Relaxed crystal structures

LaPdPtGa2 (P4/nmm), relaxed in r2SCAN:
{"group": "P4/nmm", "origin": 2, "cell": {"a": 4.422, "c": 10.011}, "sites": [["La", "2c", 0.25, 0.25, 0.2532], ["Pd", "2a", 0.75, 0.25, 0], ["Pt", "2c", 0.25, 0.25, 0.6299], ["Ga", "2b", 0.75, 0.25, 0.5], ["Ga", "2c", 0.25, 0.25, 0.8784]]}

CePdPtGe2 (P4/nmm), relaxed in r2SCAN:
{"group": "P4/nmm", "origin": 2, "cell": {"a": 4.393, "c": 9.902}, "sites": [["Ce", "2c", 0.25, 0.25, 0.256], ["Pd", "2a", 0.75, 0.25, 0], ["Pt", "2c", 0.25, 0.25, 0.6218], ["Ge", "2b", 0.75, 0.25, 0.5], ["Ge", "2c", 0.25, 0.25, 0.8717]]}

LaRhPdGe2 (P4/nmm), relaxed in r2SCAN:
{"group": "P4/nmm", "origin": 2, "cell": {"a": 4.28, "c": 10.367}, "sites": [["La", "2c", 0.25, 0.25, 0.2533], ["Rh", "2a", 0.75, 0.25, 0], ["Pd", "2c", 0.25, 0.25, 0.6324], ["Ge", "2b", 0.75, 0.25, 0.5], ["Ge", "2c", 0.25, 0.25, 0.8768]]}

LaPd2Sb2 (P4/nmm), relaxed in r2SCAN:
{"group": "P4/nmm", "origin": 2, "cell": {"a": 4.684, "c": 10.472}, "sites": [["La", "2c", 0.25, 0.25, 0.2415], ["Pd", "2a", 0.75, 0.25, 0], ["Pd", "2c", 0.25, 0.25, 0.624], ["Sb", "2b", 0.75, 0.25, 0.5], ["Sb", "2c", 0.25, 0.25, 0.8728]]}

BaPd2InSn (P4/nmm), relaxed in r2SCAN:
{"group": "P4/nmm", "origin": 2, "cell": {"a": 4.765, "c": 10.845}, "sites": [["Ba", "2c", 0.25, 0.25, 0.2433], ["Pd", "2a", 0.75, 0.25, 0], ["Pd", "2c", 0.25, 0.25, 0.6322], ["In", "2b", 0.75, 0.25, 0.5], ["Sn", "2c", 0.25, 0.25, 0.8838]]}

CePd2Al2 (P4/nmm), relaxed in r2SCAN:
{"group": "P4/nmm", "origin": 2, "cell": {"a": 4.372, "c": 10.081}, "sites": [["Ce", "2c", 0.25, 0.25, 0.249], ["Pd", "2a", 0.75, 0.25, 0], ["Pd", "2c", 0.25, 0.25, 0.6305], ["Al", "2b", 0.75, 0.25, 0.5], ["Al", "2c", 0.25, 0.25, 0.877]]}

CePd2GaSi (P4/nmm), relaxed in r2SCAN:
{"group": "P4/nmm", "origin": 2, "cell": {"a": 4.257, "c": 10.172}, "sites": [["Ce", "2c", 0.25, 0.25, 0.2498], ["Pd", "2a", 0.75, 0.25, 0], ["Pd", "2c", 0.25, 0.25, 0.6403], ["Ga", "2b", 0.75, 0.25, 0.5], ["Si", "2c", 0.25, 0.25, 0.8747]]}

CePd2Sn2 (P21/m), relaxed in r2SCAN:
{"group": "P2_1/m", "cell": {"a": 4.629, "b": 4.608, "c": 10.544, "beta": 91.26}, "sites": [["Ce", "2e", 0.2396, 0.25, 0.2444], ["Pd", "2e", 0.2564, 0.25, 0.629], ["Pd", "2e", 0.7869, 0.25, 0.0009], ["Sn", "2e", 0.278, 0.25, 0.8758], ["Sn", "2e", 0.7504, 0.25, 0.5002]]}

LaPdCuGa2 (P4/nmm), relaxed in r2SCAN:
{"group": "P4/nmm", "origin": 2, "cell": {"a": 4.36, "c": 10.032}, "sites": [["La", "2c", 0.25, 0.25, 0.2442], ["Pd", "2c", 0.25, 0.25, 0.6314], ["Cu", "2a", 0.75, 0.25, 0], ["Ga", "2b", 0.75, 0.25, 0.5], ["Ga", "2c", 0.25, 0.25, 0.8819]]}

BaPd2Sb2 (P4/nmm), relaxed in r2SCAN:
{"group": "P4/nmm", "origin": 2, "cell": {"a": 4.771, "c": 10.791}, "sites": [["Ba", "2c", 0.25, 0.25, 0.2442], ["Pd", "2a", 0.75, 0.25, 0], ["Pd", "2c", 0.25, 0.25, 0.6231], ["Sb", "2b", 0.75, 0.25, 0.5], ["Sb", "2c", 0.25, 0.25, 0.8773]]}

SrPd2Sb2 (P4/nmm), relaxed in r2SCAN:
{"group": "P4/nmm", "origin": 2, "cell": {"a": 4.667, "c": 10.771}, "sites": [["Sr", "2c", 0.25, 0.25, 0.2407], ["Pd", "2a", 0.75, 0.25, 0], ["Pd", "2c", 0.25, 0.25, 0.6279], ["Sb", "2b", 0.75, 0.25, 0.5], ["Sb", "2c", 0.25, 0.25, 0.8735]]}
